Relaxed surfaces of LiFe4N4 (I4/m)

Miller indices refer to the conventional cell with roughly a = 7.8 Å, c = 3.2 Å. A slab's termination, or an adsorbate's site, needn't be the most stable one. Unless it was free, the lattice is the bulk crystal's, which may come from another functional.

A (110) slab (16 Fe, 4 Li and 16 N atoms, net moment 1.5 μB), relaxed in r2SCAN with the first 14 atoms held:
36
Lattice="5.7578 0 0 -1.8847 6.3131 0 0 0 25.2621" pbc="T T F"
N 4.356 1.301 10.689
N 3.414 4.457 10.689
Fe 2.87 0.857 11.664
N 1.376 2.13 11.717
Fe 1.927 4.013 11.664
N 0.433 5.286 11.717
Li 5.26 1.57 12.631
Li 4.317 4.727 12.631
N 3.386 1.011 13.545
N 2.443 4.167 13.545
Fe 1.891 2.284 13.598
Fe 0.949 5.44 13.598
N 0.405 1.84 14.573
N -0.538 4.996 14.573
Li 3.459 6.116 7.266
N 1.73 5.664 8.072
N 2.423 2.44 8.303
Fe 2.267 0.611 8.372
Fe 1.294 3.882 8.425
N 0.619 0.16 8.923
N -0.287 3.381 9.004
Fe 3.715 2.817 9.598
Fe 2.709 5.977 9.667
Fe 0.519 1.863 10.016
Fe -0.518 5.02 10.069
Fe 4.33 1.274 15.097
Fe 3.337 4.447 15.182
Fe -0.001 3.45 15.63
Fe 0.987 0.28 15.682
N 4.015 2.857 16.269
N 3.062 6.13 16.31
Fe 2.304 2.444 16.469
Fe 1.394 5.532 16.505
N 2.255 0.676 17.008
N 1.193 3.787 16.992
Li 4.262 1.291 17.693

A (110) slab (8 Fe, 2 Li and 8 N atoms, net moment 0.7 μB), relaxed in r2SCAN with the first 7 atoms held:
18
Lattice="3.2942 0 0 1.6471 5.5172 0 0 0 24.3478" pbc="T T F"
Fe 1.647 0.964 10.079
N 3.294 4.546 10.689
N 1.647 1.927 11.717
Fe 3.294 2.995 11.664
Li 3.294 5.489 12.631
N 3.294 3.533 13.545
Fe 1.647 2.466 13.598
Li 3.294 5.241 7.706
N 1.647 3.322 8.095
Fe 3.294 2.432 8.353
N 3.294 0.678 8.844
Fe 1.647 4.369 9.659
N 1.647 0.909 14.606
Fe 3.294 4.467 15.172
Fe 3.294 0.984 15.704
N 1.647 4.629 16.211
Fe 1.647 2.928 16.67
N 3.294 2.22 17.057

A (100) slab (24 Fe, 6 Li and 24 N atoms, net moment 1.7 μB), relaxed in r2SCAN:
54
Lattice="3.2942 0 0 0 15.6871 0 0 0 25.8751" pbc="T T F"
Li 0.008 0.488 7.346
N 1.655 1.809 7.774
N 1.655 10.087 7.942
N 0.008 12.478 8.111
Fe 0.008 2.812 8.324
Fe 0.008 10.723 8.42
Fe 1.655 13.235 8.511
N 0.008 4.618 8.561
Fe 1.655 5.477 8.634
N 1.655 7.261 9.3
N 1.655 14.978 9.273
Fe 1.655 1.167 9.533
Fe 1.655 9.105 9.537
N 0.008 2.026 10.198
N 0.008 9.908 10.215
Fe 0.008 7.059 10.281
Fe 0.008 14.729 10.271
Li 0.008 4.081 10.706
Li 0.008 11.809 11.039
N 0.008 5.91 11.727
N 0.008 13.734 11.814
Fe 0.008 1.432 12.001
Fe 0.008 9.233 12.017
Fe 1.655 6.773 12.411
Fe 1.655 14.609 12.5
N 1.655 0.718 12.834
N 1.655 8.549 12.881
N 0.008 10.992 13.033
N 0.008 3.136 13.08
Fe 0.008 4.932 13.414
Fe 0.008 12.768 13.503
Fe 1.655 2.422 13.913
Fe 1.655 10.308 13.898
N 1.655 5.807 14.1
N 1.655 13.63 14.187
Li 1.655 7.732 14.876
Li 1.655 15.46 15.208
Fe 1.655 4.812 15.643
Fe 1.655 12.482 15.633
N 1.655 1.828 15.716
N 1.655 9.633 15.699
Fe 0.008 2.687 16.381
Fe 0.008 10.436 16.377
N 0.008 4.563 16.641
N 0.008 12.28 16.614
Fe 0.008 14.064 17.28
Fe 0.008 6.306 17.403
N 1.655 14.923 17.353
Fe 1.655 8.818 17.494
Fe 1.655 1.042 17.59
N 1.655 7.063 17.803
N 0.008 9.454 17.972
N 0.008 2.044 18.14
Li 1.655 3.366 18.568

A (310) slab (24 Fe, 6 Li and 24 N atoms, net moment 0.5 μB), relaxed in r2SCAN:
54
Lattice="3.2942 0 0 1.6471 12.4279 0 0 0 28.7368" pbc="T T F"
N 3.303 6.807 7.244
N 3.303 3.688 7.861
Fe 1.656 7.294 7.869
N 1.656 9.072 8.064
Li 3.303 0.446 8.527
Fe 1.656 3.155 8.469
Fe 3.303 5.423 8.516
Fe 3.303 9.643 8.699
N 1.656 1.539 9.399
N 1.656 6.046 9.379
N 3.303 11.036 9.99
Fe 3.303 2.255 10.427
Li 1.652 7.488 10.748
Fe 1.655 4.748 10.753
Fe 1.656 0.238 10.877
Fe 1.655 10.453 10.857
N 3.302 3.812 11.389
N 3.303 0.821 11.774
N 1.656 9.055 12.058
N 1.654 6.089 12.368
Fe 3.301 5.177 12.805
Fe 3.303 9.62 12.992
Li 3.299 2.461 13.083
Fe 1.653 12.117 13.33
Fe 1.655 7.617 13.382
N 3.3 11.194 13.935
N 3.303 8.172 14.296
N 3.297 4.158 14.418
N 3.298 1.119 14.776
Fe 1.651 0.214 15.372
Fe 1.65 4.703 15.371
Li 3.299 9.875 15.608
Fe 3.297 2.695 15.705
Fe 3.298 7.107 15.879
N 1.651 6.201 16.435
N 1.65 3.236 16.64
N 3.295 11.561 16.992
N 3.296 8.546 17.26
Fe 1.648 1.765 17.747
Fe 1.649 7.654 17.842
Fe 1.648 12.059 17.968
Li 1.649 4.747 18.139
Fe 3.294 10.079 18.233
N 3.295 1.326 18.657
N 1.647 10.656 19.332
N 1.648 6.802 19.575
Fe 3.296 2.894 19.728
N 1.649 3.735 20.012
Fe 1.648 8.976 20.148
Fe 3.295 7.094 20.505
Li 3.294 10.898 20.683
Fe 1.648 5.278 20.955
N 3.294 8.862 21.006
N 3.295 5.713 21.684

A (130) slab (24 Fe, 6 Li and 24 N atoms, net moment 0.7 μB), relaxed in r2SCAN:
54
Lattice="3.2942 0 0 -1.6471 12.4028 0 0 0 27.8392" pbc="T T F"
Fe 0 7.829 7.421
N 0 9.717 7.424
Fe 0 11.563 7.738
N 0 0.107 7.825
Li 0 2.348 7.812
N 0 4.397 7.901
N 1.647 7.315 8.035
Fe 1.647 5.42 8.176
Fe 1.647 9.419 8.384
Fe 0 0.424 9.65
Fe 0 4.237 9.757
N 0 2.371 9.917
N 1.647 5.169 10.185
Li 1.647 7.406 10.171
N 1.647 9.543 10.235
Fe 0 10.584 10.558
N 1.647 0.076 10.661
Fe 1.647 1.977 10.913
Fe 1.647 5.454 12.021
Fe 1.647 9.285 12.208
N 1.647 7.374 12.338
N 1.647 2.186 12.723
N 0 10.212 12.661
Li 0 12.371 12.705
N 0 5.048 13.008
Fe 0 3.155 13.145
Fe 0 6.979 13.349
Fe 0 10.404 14.491
Fe 1.647 1.825 14.695
N 0 12.335 14.831
N 0 2.795 15.116
Li 0 5.012 15.135
N 0 7.171 15.178
N 1.647 10.009 15.501
Fe 1.647 8.098 15.631
Fe 1.647 11.929 15.819
Fe 0 3.003 16.926
N 0 4.905 17.178
Fe 0 6.799 17.281
N 1.647 7.84 17.604
Li 1.647 9.978 17.668
N 1.647 12.214 17.654
N 1.647 2.609 17.922
Fe 1.647 0.743 18.082
Fe 1.647 4.557 18.189
Fe 1.647 7.965 19.456
Fe 1.647 11.963 19.663
N 1.647 10.069 19.804
N 1.647 0.584 19.938
Li 1.647 2.633 20.027
N 1.647 4.874 20.014
Fe 0 5.821 20.101
N 0 7.666 20.415
Fe 0 9.555 20.418
